Relaxed point defects in ULi2N2 (P-3m1)

Each is one defect in a periodic cell, named by the atoms that it adds and removes. Nearby atoms may have rearranged, and its site needn't be the most stable one. Unless it was free, the lattice is the bulk crystal's, which may come from another functional.

One N vacancy (Li36N35U18, net moment 1.4 μB), relaxed in r2SCAN+D4:
89
Lattice="5.2034 -9.0125 0 -10.4067 0 0 -15.6101 9.0125 -11.0471" pbc="T T T"
U -15.61 2.999 -11.04
U -17.349 6.011 -11.04
U -13.871 6.011 -11.04
N -15.61 -1.001 -9.765
N -12.147 -0.99 -9.789
N -8.667 -0.99 -9.789
N -17.352 1.992 -9.789
N -13.868 1.992 -9.789
N -19.092 5.006 -9.789
N -15.61 5.007 -9.767
N -12.128 5.006 -9.789
Li -15.61 0.971 -8.867
Li -17.366 3.993 -8.884
Li -13.854 3.993 -8.884
Li -22.521 7.025 -8.867
Li -19.105 7.025 -8.867
Li -15.61 7.035 -8.884
Li -18.948 0.926 -8.821
Li -12.272 0.926 -8.821
Li -20.813 4.157 -8.821
Li -15.61 -1.001 -7.691
Li -12.125 -1.042 -7.709
Li -8.688 -1.042 -7.709
Li -17.317 2.037 -7.709
Li -13.903 2.037 -7.709
Li -10.407 2.003 -7.686
Li -19.036 5.014 -7.709
Li -15.61 5.007 -7.731
Li -12.184 5.014 -7.709
N -13.877 -2.002 -6.773
N -10.407 -2.009 -6.816
N -6.937 -2.002 -6.773
N -15.61 1 -6.773
N -12.169 0.986 -6.781
N -8.645 0.986 -6.781
N -17.339 4.008 -6.816
N -13.881 4.008 -6.816
N -10.407 4.037 -6.781
U -12.116 -3.019 -5.512
U -8.698 -3.019 -5.512
U -5.203 -3.026 -5.535
U -13.857 0.011 -5.535
U -10.407 -0.006 -5.526
U -6.957 0.011 -5.535
U -15.61 3.033 -5.512
U -12.147 3.007 -5.526
U -8.667 3.007 -5.526
N -6.923 -3.992 -4.259
N -3.484 -3.992 -4.259
N -12.16 -0.995 -4.259
N -8.654 -0.995 -4.259
N -5.203 -1.001 -4.314
N -13.88 1.983 -4.259
N -10.407 2.003 -4.254
N -6.934 1.983 -4.259
N -10.407 -4.006 -4.186
Li -6.944 -2.006 -3.357
Li -3.463 -2.006 -3.357
Li -5.203 1.008 -3.357
Li -8.664 -5.012 -3.317
Li -5.203 -5.001 -3.346
Li -1.743 -5.012 -3.317
Li -10.407 -1.993 -3.317
Li -12.147 0.998 -3.346
Li -8.667 0.998 -3.346
Li -5.203 -7.01 -2.206
Li -1.734 -7.032 -2.187
Li 1.734 -7.032 -2.187
Li -6.918 -3.994 -2.187
Li -3.488 -3.994 -2.187
Li 0 -4.006 -2.167
Li -8.653 -0.99 -2.187
Li -5.203 -1.001 -2.206
Li -1.754 -0.99 -2.187
N -5.203 -4.973 -1.303
N -6.93 -1.998 -1.292
N -3.477 -1.998 -1.292
N -12.171 0.984 -1.303
N -8.643 0.984 -1.303
N -5.203 0.992 -1.292
N -8.622 -5.036 -1.249
N -1.784 -5.036 -1.249
N -10.407 -1.945 -1.249
U -6.918 -6.02 -0.034
U -3.489 -6.02 -0.034
U -5.203 -2.993 -0.01
U -10.407 0.023 -0.034
U -6.928 -0.006 -0.01
U -3.479 -0.006 -0.01
